Relaxed point defects in Ca2Nb2O7 (P21)

Each is one defect in a periodic cell, named by the atoms that it adds and removes. Nearby atoms may have rearranged, and its site needn't be the most stable one. Unless it was free, the lattice is the bulk crystal's, which may come from another functional.

One O vacancy (Ca16Nb16O55, charge +2), loosely relaxed in r2SCAN:
87
Lattice="7.6773 -5.4834 -0.0001 7.6773 5.4834 -0.0001 -1.9418 0 13.2896" pbc="T T T"
O 10.736 1.288 0.804
O 6.442 -4.373 0.922
Ca 0.789 -0.192 0.872
Ca 8.666 -0.017 0.856
O 6.51 1.085 0.928
O 6.805 3.805 1.225
O 7.019 -1.675 1.269
Ca 12.36 -0.451 1.284
O 10.249 -1.554 1.515
O 2.677 -1.379 1.499
Ca 4.943 -0.548 1.503
O 8.728 -3.86 2.331
Nb 6.772 -3.199 2.32
Nb 6.738 2.297 2.331
Nb 10.537 2.453 2.283
O 8.642 1.847 2.544
Nb 10.444 -2.974 2.631
O 4.834 -2.685 2.611
O 4.71 2.631 2.558
O 6.225 0.542 3.599
O 3.331 0.585 3.565
O 11.036 0.596 3.621
O 13.935 0.604 3.634
O 7.035 -2.248 4.207
O 6.871 3.239 4.216
O 2.674 -2.247 4.26
O 10.214 -2.232 4.322
Ca 4.83 -3.255 4.959
Nb 2.895 -0.467 5.07
Nb 6.716 -0.488 5.094
Ca 4.838 2.177 5.068
Nb 6.673 5.008 5.108
Nb 10.587 -0.332 5.179
O 0.944 -0.098 5.15
O 8.644 -0.015 5.176
O 4.807 -1.021 5.464
O 12.443 -1.047 5.485
Ca 8.61 2.353 5.511
Ca 8.579 -3.22 5.635
O 3.203 1.037 6.35
O 6.347 -4.452 6.384
O 6.381 1.024 6.358
O 10.947 1.1 6.373
O 2.525 -1.685 6.935
O 7.067 -1.72 6.894
O 10.192 -1.681 6.92
O 7.065 3.781 6.891
O 8.619 -3.764 7.845
Ca 12.475 -0.472 7.825
Ca 4.76 -0.421 7.768
O 8.64 1.726 7.783
O 4.795 2.661 8.08
Nb 6.696 -3.195 8.213
O 4.78 -2.757 8.167
Nb 2.851 2.279 8.217
Nb 6.745 2.28 8.192
Ca 0.958 -0.524 8.307
Ca 8.635 -0.528 8.294
Nb 10.507 2.328 8.265
O 6.48 0.507 9.015
O 10.767 0.523 8.995
O 6.46 -4.945 9.061
O 3.097 0.536 9.052
O 7.223 -2.155 9.678
O 2.351 -2.135 9.739
O 10.048 -2.143 9.686
O 7.184 3.339 9.652
O 0.937 0.048 10.624
O 8.628 0.092 10.644
O 4.767 -0.899 10.728
O 12.463 -0.938 10.685
Nb 6.659 -0.295 10.942
Nb -0.996 -0.371 10.968
Nb 10.596 -0.278 10.97
Nb 2.884 -0.325 11.05
Ca 8.632 -2.997 11.486
O 10.851 1.33 11.77
O 2.993 1.306 11.87
Ca 8.69 2.349 11.926
O 6.469 1.175 12.049
O 6.548 -4.37 12.103
O 6.95 -1.542 12.311
Ca 4.852 -2.742 12.396
O 10.316 -1.435 12.442
Ca 4.718 2.711 12.373
O 6.895 3.875 12.353
O 2.707 -1.447 12.554

One Ca vacancy (Ca15Nb16O56, charge -2), loosely relaxed in r2SCAN:
87
Lattice="7.6773 -5.4834 -0.0001 7.6773 5.4834 -0.0001 -1.9418 0 13.2896" pbc="T T T"
Ca 0.94 0.003 0.836
O 3.09 1.289 0.781
O 10.717 1.291 0.784
O 6.441 -4.319 0.945
Ca 8.618 0.005 0.87
O 6.486 1.165 0.956
O 6.943 -1.61 1.253
O 6.96 3.879 1.254
Ca 4.726 -0.407 1.382
Ca 12.396 -0.405 1.405
O 10.242 -1.455 1.53
O 2.554 -1.445 1.53
Nb 10.489 -3.082 2.318
Nb 10.503 2.414 2.315
Nb 6.756 -3.109 2.361
Nb 6.736 2.39 2.366
O 8.627 -3.736 2.474
O 4.771 -2.68 2.594
O 8.628 1.766 2.594
O 4.791 2.815 2.599
O 3.382 0.602 3.583
O 11.014 0.583 3.621
O 13.875 0.616 3.626
O 6.236 0.613 3.667
O 6.893 -2.199 4.205
O 10.368 -2.232 4.241
O 6.926 3.285 4.242
O 2.668 -2.217 4.269
Ca 4.739 -3.277 4.977
Ca 4.8 2.211 4.984
Nb 6.713 -0.513 5.106
Nb 10.541 -0.529 5.082
Nb 2.881 -0.394 5.089
Nb 6.702 5.094 5.121
O 0.951 -0.169 5.2
O 8.626 -0.022 5.218
O 4.784 -1.035 5.485
O 12.476 -1.033 5.485
Ca 8.642 2.341 5.51
O 6.25 -4.458 6.416
O 3.319 1.009 6.402
O 6.332 1.074 6.394
O 10.91 1.061 6.379
O 2.519 -1.702 6.937
O 7.056 3.797 6.923
O 6.958 -1.608 6.976
O 10.297 -1.627 6.983
O 8.621 -3.775 7.803
Ca 4.792 -0.447 7.758
Ca 12.43 -0.446 7.756
O 8.621 1.708 7.796
Nb 6.767 -3.189 8.113
Nb 2.803 2.285 8.145
O 4.783 -2.81 8.176
Nb 6.71 2.278 8.164
Nb 10.536 2.272 8.194
O 4.787 2.674 8.175
Ca 0.968 -0.545 8.29
Ca 8.644 -0.531 8.283
O 6.461 -4.973 9.042
O 3.092 0.491 9.019
O 10.755 0.488 9.033
O 6.474 0.508 9.061
O 7.208 -2.168 9.644
O 2.359 -2.164 9.692
O 10.037 -2.18 9.68
O 7.211 3.338 9.65
O 4.787 -0.999 10.723
O 0.953 0.081 10.664
O 8.628 0.051 10.661
O 4.778 4.49 10.722
Nb -1.005 -0.364 10.906
Nb 6.679 -0.394 10.933
Nb 10.582 -0.362 10.979
Nb 2.913 -0.34 10.959
O 3.18 1.279 11.754
O 10.835 1.27 11.754
Ca 8.69 -3.165 11.89
Ca 8.681 2.333 11.878
O 6.456 -4.357 12.019
O 6.466 1.113 12.026
O 6.941 -1.598 12.349
O 6.939 3.901 12.323
Ca 4.776 -2.752 12.426
Ca 4.804 2.733 12.426
O 2.667 -1.46 12.49
O 10.347 -1.471 12.509

One Ca vacancy (Ca15Nb16O56, charge -3, atomic moments summing to 0.9 μB), loosely relaxed in r2SCAN:
87
Lattice="7.6773 -5.4834 -0.0001 7.6773 5.4834 -0.0001 -1.9418 0 13.2896" pbc="T T T"
Ca 0.936 -0.024 0.84
O 3.091 1.285 0.781
O 10.729 1.277 0.777
Ca 8.619 -0.001 0.857
O 6.437 -4.328 0.95
O 6.476 1.145 0.951
O 6.951 -1.617 1.244
O 6.954 3.855 1.269
Ca 4.717 -0.43 1.365
Ca 12.397 -0.423 1.411
O 2.553 -1.467 1.543
O 10.233 -1.456 1.537
Nb 10.488 -3.087 2.321
Nb 10.509 2.379 2.323
Nb 6.755 -3.11 2.363
Nb 6.727 2.348 2.384
O 8.626 -3.743 2.469
O 4.777 -2.67 2.587
O 8.628 1.753 2.571
O 4.782 2.82 2.597
O 3.369 0.612 3.583
O 11.024 0.609 3.629
O 13.886 0.631 3.631
O 6.23 0.641 3.678
O 6.893 -2.192 4.199
O 10.368 -2.229 4.24
O 6.943 3.294 4.235
O 2.653 -2.212 4.266
Ca 4.733 -3.28 4.968
Ca 4.803 2.206 4.979
Nb 6.724 -0.523 5.142
Nb 10.528 -0.537 5.114
Nb 2.882 -0.396 5.087
Nb 6.701 5.095 5.121
O 0.952 -0.152 5.199
O 8.628 0.005 5.176
O 4.762 -1.033 5.473
O 12.498 -1.033 5.47
Ca 8.641 2.345 5.52
O 6.245 -4.445 6.42
O 3.321 1.019 6.406
O 6.328 1.095 6.396
O 10.917 1.077 6.382
O 2.498 -1.689 6.94
O 7.074 3.814 6.926
O 6.953 -1.563 6.956
O 10.308 -1.585 6.963
Ca 12.424 -0.442 7.749
O 8.625 -3.74 7.783
Ca 4.798 -0.447 7.751
O 8.62 1.691 7.788
Nb 6.765 -3.194 8.102
Nb 2.803 2.282 8.13
O 4.763 -2.796 8.184
Nb 6.707 2.286 8.164
Nb 10.538 2.28 8.196
O 4.802 2.685 8.179
Ca 0.964 -0.523 8.3
Ca 8.643 -0.541 8.288
O 3.093 0.471 9.03
O 10.756 0.487 9.038
O 6.463 -4.989 9.055
O 6.474 0.509 9.065
O 7.2 -2.163 9.643
O 2.348 -2.164 9.701
O 10.045 -2.176 9.676
O 7.223 3.339 9.656
O 4.795 -1.012 10.737
O 0.954 0.082 10.7
O 8.629 0.057 10.661
O 4.772 4.474 10.741
Nb -1.007 -0.365 10.899
Nb 6.68 -0.405 10.924
Nb 2.917 -0.335 10.945
Nb 10.583 -0.372 10.974
O 3.188 1.284 11.747
O 10.841 1.262 11.753
Ca 8.691 -3.172 11.88
Ca 8.685 2.341 11.866
O 6.452 -4.361 12.025
O 6.463 1.103 12.025
O 6.935 3.889 12.328
Ca 4.775 -2.755 12.423
O 6.956 -1.603 12.35
Ca 4.81 2.732 12.438
O 2.677 -1.469 12.49
O 10.335 -1.475 12.515

One Nb vacancy (Ca16Nb15O56, charge -5), loosely relaxed in r2SCAN:
87
Lattice="7.6773 -5.4834 -0.0001 7.6773 5.4834 -0.0001 -1.9418 0 13.2896" pbc="T T T"
Ca 0.931 -0.03 0.799
Ca 8.619 0.021 0.826
O 3.067 1.292 0.793
O 10.788 1.286 0.801
O 6.436 -4.317 0.918
O 6.449 1.136 0.912
O 6.926 -1.606 1.317
O 6.923 3.84 1.266
Ca 4.734 -0.405 1.491
Ca 12.407 -0.434 1.458
O 2.56 -1.453 1.564
O 10.2 -1.442 1.62
Nb 10.473 -3.104 2.319
Nb 10.505 2.386 2.318
Nb 6.723 -3.139 2.363
Nb 6.706 2.309 2.367
O 8.603 -3.771 2.492
O 8.625 1.757 2.501
O 4.75 2.838 2.628
O 4.774 -2.664 2.652
O 13.856 0.514 3.514
O 3.354 0.564 3.587
O 6.142 0.614 3.567
O 11.076 0.553 3.572
O 6.932 -2.28 4.234
O 6.975 3.191 4.212
O 2.627 -2.274 4.275
O 10.224 -2.33 4.311
O 8.632 0.008 4.895
Ca 4.747 -3.303 5.039
Ca 4.755 2.171 4.974
Nb 2.874 -0.461 5.119
Nb 10.529 -0.519 5.057
O 0.946 0.004 5.059
Nb 6.689 5.016 5.055
Nb 6.709 -0.475 5.155
O 4.778 -1.061 5.442
O 12.457 -1.075 5.408
Ca 8.629 2.287 5.562
Ca 8.428 -3.148 5.787
O 6.332 -4.512 6.222
O 10.831 0.992 6.304
O 6.325 1.119 6.287
O 3.298 0.98 6.365
O 7.157 -1.384 6.775
O 2.386 -1.681 6.881
O 10.171 -1.675 6.898
O 7.124 3.797 6.869
Ca 12.527 -0.25 7.696
Ca 4.903 -0.622 7.786
O 8.583 1.629 7.762
O 8.791 -3.779 7.866
O 4.632 -2.852 7.943
O 4.833 2.795 8.035
Nb 6.725 2.287 8.195
Nb 10.532 2.287 8.236
Ca 0.909 -0.458 8.324
Nb 2.851 2.273 8.252
Ca 8.597 -0.654 8.389
O 3.258 0.513 9.048
O 6.4 0.543 9.048
O 10.771 0.493 9.027
O 6.493 -5.278 9.078
O 2.368 -2.102 9.704
O 10.151 -2.115 9.738
O 7.249 3.218 9.722
O 7.449 -1.95 9.96
O 0.988 0.094 10.693
O 8.661 0.233 10.698
O 4.775 -1.024 10.752
Nb 6.699 -0.519 10.91
Nb -1.046 -0.312 10.877
O 4.753 4.509 10.889
Nb 2.91 -0.305 11.011
Nb 10.549 -0.29 11.036
Ca 8.601 -3.084 11.718
O 3.182 1.35 11.73
O 10.883 1.357 11.749
Ca 8.592 2.342 11.823
O 6.458 -4.299 12.013
O 6.547 1.11 12.06
O 6.969 3.921 12.343
Ca 4.901 2.705 12.413
Ca 4.79 -2.707 12.46
O 6.874 -1.566 12.494
O 2.707 -1.389 12.565
O 10.236 -1.389 12.552

One Nb vacancy (Ca16Nb15O56, charge -4, atomic moments summing to 0.8 μB), loosely relaxed in r2SCAN:
87
Lattice="7.6773 -5.4834 -0.0001 7.6773 5.4834 -0.0001 -1.9418 0 13.2896" pbc="T T T"
Ca 0.923 -0.041 0.816
O 3.074 1.286 0.791
O 10.756 1.288 0.784
O 6.434 -4.313 0.9
Ca 8.614 0.007 0.883
O 6.46 1.145 0.912
O 6.939 -1.616 1.291
O 6.913 3.845 1.288
O 2.575 -1.449 1.544
Ca 4.746 -0.404 1.495
Ca 12.402 -0.424 1.47
O 10.202 -1.462 1.597
Nb 10.469 -3.114 2.333
Nb 10.501 2.395 2.311
Nb 6.723 -3.139 2.353
Nb 6.704 2.305 2.387
O 8.6 -3.777 2.492
O 8.626 1.765 2.516
O 4.772 -2.673 2.636
O 4.743 2.832 2.633
O 13.85 0.51 3.496
O 11.071 0.545 3.558
O 3.346 0.57 3.591
O 6.141 0.613 3.564
O 6.923 -2.273 4.22
O 6.965 3.188 4.23
O 2.632 -2.267 4.27
O 10.216 -2.326 4.309
O 8.631 0.012 4.91
Ca 4.747 -3.28 5.047
Nb 10.534 -0.51 5.043
Ca 4.75 2.166 4.976
Nb 6.676 5.024 5.032
Nb 2.866 -0.457 5.118
O 0.937 -0.011 5.054
Nb 6.708 -0.476 5.157
O 12.451 -1.077 5.421
O 4.771 -1.039 5.449
Ca 8.632 2.294 5.559
Ca 8.416 -3.164 5.764
O 6.335 -4.514 6.213
O 10.829 0.988 6.309
O 6.324 1.117 6.308
O 3.269 0.998 6.372
O 7.141 -1.406 6.766
O 2.405 -1.679 6.887
O 10.162 -1.691 6.903
O 7.102 3.798 6.897
Ca 12.548 -0.241 7.7
Ca 4.886 -0.607 7.788
O 8.586 1.659 7.77
O 8.763 -3.792 7.869
O 4.65 -2.872 7.944
O 4.814 2.782 8.101
Nb 6.708 2.306 8.185
Nb 10.543 2.283 8.232
Ca 8.608 -0.584 8.318
Ca 0.919 -0.48 8.333
Nb 2.802 2.282 8.251
O 3.234 0.507 9.042
O 10.765 0.481 9.022
O 6.511 -5.231 9.104
O 6.439 0.507 9.051
O 2.393 -2.111 9.712
O 10.025 -2.103 9.746
O 7.246 3.227 9.721
O 7.556 -2.042 9.906
O 4.835 -1.039 10.69
O 1.01 0.066 10.729
O 8.623 0.176 10.688
Nb -1.029 -0.308 10.882
O 4.75 4.51 10.862
Nb 6.676 -0.368 10.957
Nb 2.935 -0.313 10.978
Nb 10.568 -0.321 11.011
O 3.219 1.337 11.717
O 10.85 1.336 11.726
Ca 8.644 2.383 11.828
Ca 8.668 -3.139 11.868
O 6.481 -4.297 12.023
O 6.497 1.141 12.074
O 6.948 3.907 12.344
Ca 4.799 -2.725 12.432
O 6.89 -1.533 12.434
O 2.754 -1.404 12.534
O 10.266 -1.408 12.548
Ca 4.846 2.765 12.454

One interstitial O atom (Ca16Nb16O57, charge -2), loosely relaxed in r2SCAN:
89
Lattice="7.6773 -5.4834 -0.0001 7.6773 5.4834 -0.0001 -1.9418 0 13.2896" pbc="T T T"
Ca 0.931 -0.015 0.832
Ca 8.605 -0.007 0.831
O 3.072 1.274 0.762
O 10.749 1.28 0.774
O 6.46 -4.318 0.922
O 6.437 1.149 0.884
O 6.938 -1.616 1.247
O 6.927 3.87 1.167
Ca 12.402 -0.422 1.336
Ca 4.718 -0.433 1.374
O 2.556 -1.467 1.522
O 10.236 -1.466 1.491
Nb 6.728 -3.127 2.348
Nb 10.501 -3.092 2.276
Nb 6.706 2.38 2.264
Nb 10.484 2.38 2.306
O 8.634 -3.727 2.508
O 8.597 1.765 2.487
O 4.775 -2.662 2.624
O 4.779 2.845 2.595
O 3.39 0.585 3.56
O 6.182 0.598 3.593
O 10.984 0.611 3.574
O 13.929 0.627 3.609
O 10.307 -2.251 4.24
O 6.987 -2.224 4.228
O 6.964 3.267 4.177
O 2.6 -2.251 4.264
Ca 4.767 -3.335 4.971
Nb 2.904 -0.457 5.049
Ca 4.777 2.264 5.03
Nb 10.524 -0.473 5.077
Nb 6.662 -0.449 5.069
O 0.982 -0.008 5.096
O 8.592 -0.015 5.096
Nb 6.724 5.006 5.099
O 12.464 -0.887 5.332
O 4.789 -1.084 5.455
Ca 8.674 -3.167 5.602
Ca 8.58 2.314 5.59
O 10.846 1.052 6.348
O 6.395 -4.414 6.356
O 3.231 0.992 6.353
O 6.346 1.014 6.363
O 7.085 3.828 6.827
O 2.524 -1.695 6.913
O 7.049 -1.687 6.898
O 10.16 -1.665 6.865
O 4.779 2.915 7.298
Ca 12.445 -0.276 7.658
Ca 4.754 -0.571 7.771
O 8.566 1.768 7.85
O 8.669 -3.712 7.855
O 4.779 -2.87 8.107
Nb 6.796 -3.189 8.186
Nb 10.43 2.286 8.219
Ca 0.919 -0.528 8.252
Ca 8.669 -0.537 8.261
Nb 3.128 2.287 8.291
Nb 6.431 2.282 8.261
O 2.993 0.407 8.945
O 6.571 0.39 8.941
O 6.452 -4.953 9.026
O 10.765 0.515 9.008
O 4.802 2.141 9.476
O 10.077 -2.066 9.623
O 7.167 3.437 9.557
O 2.34 -2.154 9.722
O 7.214 -2.147 9.686
O 0.933 0.105 10.642
O 4.77 -0.941 10.674
O 8.622 0.116 10.664
O 12.454 -0.874 10.75
Nb -1.003 -0.34 10.906
Nb 2.881 -0.327 10.94
Nb 6.665 -0.338 10.884
Nb 10.564 -0.316 10.963
O 3.085 1.29 11.745
O 10.832 1.309 11.76
Ca 8.643 -3.139 11.874
Ca 8.694 2.338 11.903
O 6.475 -4.332 12.035
O 6.489 1.14 12.018
Ca 4.787 2.702 12.19
O 6.914 -1.554 12.305
O 6.951 3.899 12.286
Ca 4.789 -2.724 12.404
O 10.318 -1.461 12.462
O 2.67 -1.445 12.476

One interstitial O atom (Ca16Nb16O57, charge -1, atomic moments summing to 0.9 μB), loosely relaxed in r2SCAN:
89
Lattice="7.6773 -5.4834 -0.0001 7.6773 5.4834 -0.0001 -1.9418 0 13.2896" pbc="T T T"
Ca 0.929 -0.006 0.85
Ca 8.611 0.001 0.821
O 3.059 1.276 0.761
O 10.742 1.289 0.762
O 6.462 -4.314 0.927
O 6.453 1.156 0.906
O 6.938 -1.602 1.239
O 6.929 3.872 1.207
Ca 4.718 -0.425 1.33
Ca 12.399 -0.415 1.332
O 2.564 -1.456 1.512
O 10.239 -1.462 1.48
Nb 6.727 -3.107 2.33
Nb 10.5 -3.083 2.272
Nb 6.714 2.377 2.302
Nb 10.49 2.393 2.286
O 8.627 -3.711 2.541
O 8.611 1.771 2.526
O 4.775 -2.67 2.615
O 4.776 2.83 2.605
O 3.375 0.599 3.593
O 6.188 0.614 3.628
O 11 0.604 3.576
O 13.919 0.618 3.619
O 6.942 -2.208 4.229
O 10.309 -2.235 4.23
O 6.953 3.271 4.193
O 2.636 -2.229 4.258
Ca 4.767 -3.302 4.969
Ca 4.768 2.256 5.007
Nb 2.91 -0.455 5.071
Nb 10.534 -0.466 5.062
Nb 6.654 -0.449 5.094
O 0.975 -0.024 5.137
O 8.591 -0.024 5.133
Nb 6.709 5.018 5.09
O 12.461 -0.941 5.403
Ca 8.631 -3.166 5.526
O 4.784 -1.062 5.506
Ca 8.626 2.318 5.528
O 10.856 1.05 6.342
O 6.378 -4.423 6.358
O 3.269 1.033 6.372
O 6.294 1.045 6.381
O 10.103 -1.726 6.834
O 7.133 3.766 6.819
O 2.518 -1.684 6.922
O 7.049 -1.675 6.906
O 4.777 3.089 7.531
Ca 12.447 -0.168 7.705
O 8.636 -3.739 7.787
O 8.596 1.747 7.789
Ca 4.762 -0.467 7.868
O 4.778 -2.862 8.121
Nb 6.78 -3.166 8.19
Nb 2.963 2.274 8.181
Nb 6.591 2.274 8.161
Nb 10.45 2.313 8.219
Ca 0.878 -0.532 8.266
Ca 8.702 -0.534 8.267
O 6.48 -4.943 9.042
O 2.868 0.389 8.952
O 6.691 0.387 8.958
O 10.74 0.525 9.018
O 4.788 1.858 9.098
O 10.09 -2.12 9.601
O 7.146 3.375 9.566
O 2.312 -2.181 9.731
O 7.249 -2.172 9.691
O 4.776 -0.903 10.582
O 0.912 0.073 10.698
O 8.652 0.075 10.71
O 4.777 4.517 10.697
Nb -1.021 -0.354 10.93
Nb 2.883 -0.304 10.921
Nb 6.681 -0.329 10.88
Nb 10.588 -0.331 10.974
O 3.126 1.314 11.71
O 10.865 1.287 11.765
Ca 8.64 -3.135 11.875
Ca 8.712 2.35 11.878
O 6.436 -4.346 12.037
O 6.467 1.154 11.99
O 6.89 -1.557 12.301
Ca 4.783 2.733 12.338
O 6.93 3.894 12.314
Ca 4.788 -2.71 12.386
O 10.347 -1.472 12.479
O 2.702 -1.442 12.457

One interstitial Ca atom (Ca17Nb16O56, charge +2), loosely relaxed in r2SCAN:
89
Lattice="7.6773 -5.4834 -0.0001 7.6773 5.4834 -0.0001 -1.9418 0 13.2896" pbc="T T T"
Ca 8.675 0.155 0.486
O 3.077 1.253 0.746
O 10.734 1.296 0.74
O 6.463 -4.343 0.9
Ca 0.942 -0.035 0.861
O 6.506 1.147 0.895
Ca 12.372 -0.435 1.342
O 6.955 3.846 1.272
O 7.09 -1.608 1.385
Ca 4.766 -0.442 1.402
O 10.144 -1.483 1.532
O 2.56 -1.476 1.566
Nb 6.707 -3.207 2.341
Nb 10.524 -3.165 2.259
Nb 6.733 2.338 2.324
Nb 10.507 2.372 2.293
O 8.638 1.612 2.539
O 8.637 -3.743 2.56
O 4.783 -2.723 2.621
O 4.782 2.753 2.612
Ca 8.582 -0.732 3.054
O 6.323 0.512 3.646
O 10.944 0.53 3.641
O 3.363 0.603 3.601
O 13.878 0.599 3.649
O 7.05 -2.157 4.195
O 10.209 -2.152 4.206
O 6.955 3.248 4.224
O 2.645 -2.255 4.271
Ca 4.774 -3.298 4.988
Ca 4.751 2.186 4.959
Nb 2.871 -0.472 5.078
O 0.947 -0.07 5.145
Nb 6.699 5.001 5.111
Nb 10.638 -0.472 5.243
O 8.628 -0.057 5.241
Nb 6.611 -0.463 5.273
Ca 8.641 -3.21 5.536
O 4.769 -1.071 5.52
O 12.489 -1.081 5.533
Ca 8.641 2.299 5.531
O 6.348 -4.45 6.375
O 3.223 1.022 6.352
O 6.308 1.101 6.365
O 10.936 1.061 6.404
O 2.515 -1.694 6.943
O 7.059 -1.695 6.9
O 10.207 -1.704 6.924
O 7.079 3.795 6.916
O 8.625 -3.761 7.788
Ca 4.69 -0.47 7.835
O 8.624 1.717 7.795
Ca 12.481 -0.461 7.865
O 4.787 -2.806 8.147
Nb 6.719 -3.222 8.195
Nb 6.731 2.308 8.199
O 4.784 2.677 8.155
Ca 0.964 -0.527 8.324
Ca 8.663 -0.537 8.28
Nb 2.839 2.272 8.253
Nb 10.507 2.292 8.252
O 6.486 0.482 8.928
O 6.502 -4.964 9.05
O 3.046 0.509 9.031
O 10.759 0.504 9.009
O 7.224 -2.146 9.631
O 2.346 -2.158 9.729
O 10.042 -2.154 9.701
O 7.203 3.337 9.67
O 4.759 -0.955 10.61
O 8.632 0.084 10.619
O 12.456 -0.936 10.68
O 0.952 0.049 10.685
Nb 6.651 -0.36 10.797
Nb -1.009 -0.354 10.969
Nb 2.901 -0.321 11.02
Nb 10.57 -0.302 10.989
O 10.843 1.323 11.747
O 6.436 1.192 11.825
O 3.15 1.316 11.754
Ca 8.701 2.389 11.798
Ca 8.668 -3.121 11.851
O 6.481 -4.332 12.042
O 6.906 -1.527 12.255
Ca 4.821 -2.726 12.395
Ca 4.764 2.774 12.373
O 6.919 3.908 12.359
O 2.741 -1.438 12.544
O 10.339 -1.431 12.502

One interstitial Nb atom (Ca16Nb17O56, charge +5), loosely relaxed in r2SCAN:
89
Lattice="7.6773 -5.4834 -0.0001 7.6773 5.4834 -0.0001 -1.9418 0 13.2896" pbc="T T T"
Nb 5.152 2.376 0.303
O 3.434 1.552 0.651
Ca 0.689 -0.236 0.832
Ca 8.595 -0.014 0.842
O 10.715 1.283 0.845
O 6.419 -4.364 0.975
O 6.372 1.031 0.994
O 6.703 3.571 1.169
O 6.936 -1.644 1.303
O 2.533 -1.439 1.503
O 10.182 -1.406 1.648
Ca 4.736 -0.538 1.644
Ca 12.341 -0.227 1.743
Nb 10.532 2.44 2.318
O 8.657 -3.841 2.434
Nb 6.764 -3.153 2.355
Nb 10.401 -3.007 2.433
O 4.775 2.775 2.437
O 4.778 -2.701 2.64
O 8.661 1.689 2.615
Nb 6.878 2.262 2.626
O 3.377 0.595 3.575
O 6.203 0.644 3.647
O 13.862 0.584 3.643
O 11.053 0.607 3.658
O 6.977 -2.217 4.238
O 6.956 3.285 4.237
O 10.376 -2.261 4.266
O 2.636 -2.211 4.275
Ca 4.755 -3.228 5.001
Nb 2.887 -0.425 5.058
Ca 4.756 2.208 5.054
Nb 6.716 -0.497 5.158
Nb 10.601 -0.4 5.168
O 8.64 -0.057 5.178
O 0.946 -0.018 5.162
Nb 6.68 5.124 5.186
O 4.797 -0.979 5.479
O 12.489 -1.022 5.537
Ca 8.666 -3.142 5.565
Ca 8.695 2.321 5.561
O 6.349 -4.358 6.381
O 3.209 1.047 6.388
O 6.375 1.079 6.391
O 10.91 1.069 6.411
O 10.215 -1.671 6.932
O 7.054 -1.633 6.913
O 7.099 3.826 6.88
O 2.515 -1.691 6.964
O 8.618 -3.715 7.817
Ca 4.774 -0.386 7.787
O 8.653 1.731 7.832
Ca 12.425 -0.44 7.886
Nb 6.782 2.302 8.099
Nb 6.709 -3.172 8.199
O 4.781 -2.752 8.175
Nb 2.835 2.289 8.21
O 4.799 2.694 8.219
Ca 0.968 -0.479 8.312
Ca 8.66 -0.515 8.32
Nb 10.527 2.371 8.272
O 6.51 -4.918 9.024
O 3.142 0.579 9.11
O 6.405 0.626 9.147
O 10.714 0.56 9.076
O 7.117 3.372 9.624
O 10.128 -2.177 9.748
O 7.214 -2.128 9.674
O 2.379 -2.049 9.764
O 12.45 -0.815 10.562
O 8.659 -0.051 10.718
O 0.976 0.146 10.685
Ca 5.101 2.414 10.747
O 4.753 -0.927 10.78
Nb 2.888 -0.405 11.035
Nb 6.693 -0.408 10.968
Nb -0.976 -0.3 10.951
Nb 10.609 -0.23 10.964
Ca 8.503 -3.068 11.515
O 10.792 1.337 11.818
O 3.273 1.393 11.854
O 6.494 1.11 12.03
O 6.476 -4.345 12.097
Ca 8.623 2.351 12.055
O 6.817 3.867 12.244
O 6.914 -1.604 12.383
Ca 4.801 -2.75 12.474
O 10.406 -1.517 12.571
O 2.645 -1.391 12.575

O in place of one Ca atom (Ca15Nb16O57, charge +2), loosely relaxed in r2SCAN:
88
Lattice="7.6773 -5.4834 -0.0001 7.6773 5.4834 -0.0001 -1.9418 0 13.2896" pbc="T T T"
Ca 0.948 0.027 0.839
O 3.177 1.236 0.805
Ca 8.627 -0.025 0.905
O 6.429 1.193 0.868
O 10.738 1.287 0.861
O 6.464 -4.313 0.983
O 6.929 3.888 1.202
O 6.911 -1.582 1.274
Ca 4.759 -0.443 1.443
O 10.358 -1.438 1.457
O 2.562 -1.42 1.564
Ca 12.435 -0.292 1.68
Nb 10.525 -3.076 2.244
Nb 6.708 2.4 2.3
Nb 10.477 2.44 2.335
Nb 6.744 -3.081 2.352
O 8.661 -3.671 2.521
O 4.772 -2.676 2.645
O 8.588 1.794 2.584
O 4.787 2.849 2.658
O 3.385 0.616 3.56
O 6.212 0.585 3.592
O 11.017 0.597 3.637
O 13.868 0.597 3.627
O 6.95 -2.238 4.248
O 10.302 -2.23 4.231
O 6.909 3.282 4.203
O 2.633 -2.242 4.319
Ca 4.792 -3.281 4.968
Nb 2.9 -0.425 5.02
Ca 4.795 2.223 4.991
Nb 6.67 -0.459 5.076
Nb 10.542 -0.527 5.061
O 0.952 -0.034 5.127
Nb 6.697 5.03 5.098
O 8.626 -0.054 5.176
Ca 8.546 2.281 5.447
Ca 8.618 -3.177 5.529
O 4.775 -1.023 5.48
O 12.446 -1.001 5.48
O 3.207 1.045 6.342
O 6.364 1.037 6.348
O 6.342 -4.446 6.386
O 10.915 1.096 6.423
O 7.045 -1.705 6.884
O 10.184 -1.679 6.891
O 2.49 -1.639 6.945
O 7.068 3.779 6.861
Ca 12.499 -0.489 7.741
O 8.613 -3.746 7.807
Ca 4.816 -0.391 7.768
O 8.646 1.707 7.791
Nb 10.544 2.294 7.973
O 4.765 -2.743 8.128
O 4.791 2.654 8.06
Nb 6.715 -3.184 8.191
Ca 0.87 -0.503 8.237
Nb 2.843 2.277 8.189
Nb 6.733 2.268 8.208
Ca 8.583 -0.555 8.274
O 3.102 0.529 9.049
O 6.414 -4.947 9.055
O 6.501 0.549 9.06
O 10.851 0.53 9.056
O 7.116 -2.076 9.61
O 10.129 -2.093 9.614
O 7.176 3.376 9.616
O 2.387 -2.209 9.72
O 0.974 0.041 10.584
O 8.673 -0.048 10.695
O 4.738 -0.857 10.763
Nb 2.784 -0.668 10.801
Nb 10.644 -0.3 10.753
O 4.773 4.432 10.834
Nb 6.72 -0.485 11.014
Nb -0.95 -0.297 10.961
O 3.085 1.452 11.783
O 10.807 1.113 11.889
Ca 8.666 2.216 11.997
O 6.32 -4.397 12.056
O 6.586 1.083 12.07
O 2.098 2.273 12.124
O 7.052 3.935 12.331
O 6.808 -1.615 12.426
Ca 5.08 2.716 12.416
Ca 4.76 -2.777 12.462
O 10.269 -2.027 12.474
O 2.642 -1.445 12.491
